Relaxed surfaces of HgGa2S4 (I-4)

Miller indices refer to the conventional cell with roughly a = 5.5 Å, c = 10.2 Å. A slab's termination, or an adsorbate's site, needn't be the most stable one. Unless it was free, the lattice is the bulk crystal's, which may come from another functional.

A (121) slab (10 Ga, 5 Hg and 20 S atoms), relaxed in r2SCAN+rVV10 with the first 13 atoms held:
35
Lattice="6.4305 0 0 0.7373 10.1126 0 0 0 26.0697" pbc="T T F"
S 4.221 1.002 10.913
Ga 5.605 5.143 11.286
S 3.498 4.408 11.773
Hg 4.779 8.767 11.888
S 2.368 8.001 12.198
S 1.122 1.433 12.667
Ga 2.389 5.903 13.092
S 6.61 5.386 13.322
Ga 1.563 9.527 13.694
S 5.887 8.792 14.182
Hg 6.431 3.039 14.297
S 4.02 2.272 14.606
S 3.512 5.817 15.076
S 4.884 9.251 7.444
S 3.46 2.783 7.579
S 2.247 6.514 7.948
Hg 0.783 8.525 8.092
Ga 4.014 7.543 8.61
Ga 3.372 0.962 8.776
S 1.258 0.188 9.377
Hg 2.603 4.045 9.452
S 6.453 3.667 9.795
S 5.632 7.115 10.106
Ga 6.415 1.574 10.705
Ga 4.078 0.206 15.56
S 2.604 9.729 15.697
Ga 3.225 3.798 16.132
S 1.097 3.078 16.632
Hg 2.681 7.435 16.945
S 6.613 6.773 17.016
Ga 6.128 4.663 17.364
S 5.086 0.199 17.554
S 4.245 3.914 18.124
Ga 5.274 8.274 18.109
S 3.59 7.554 19.221
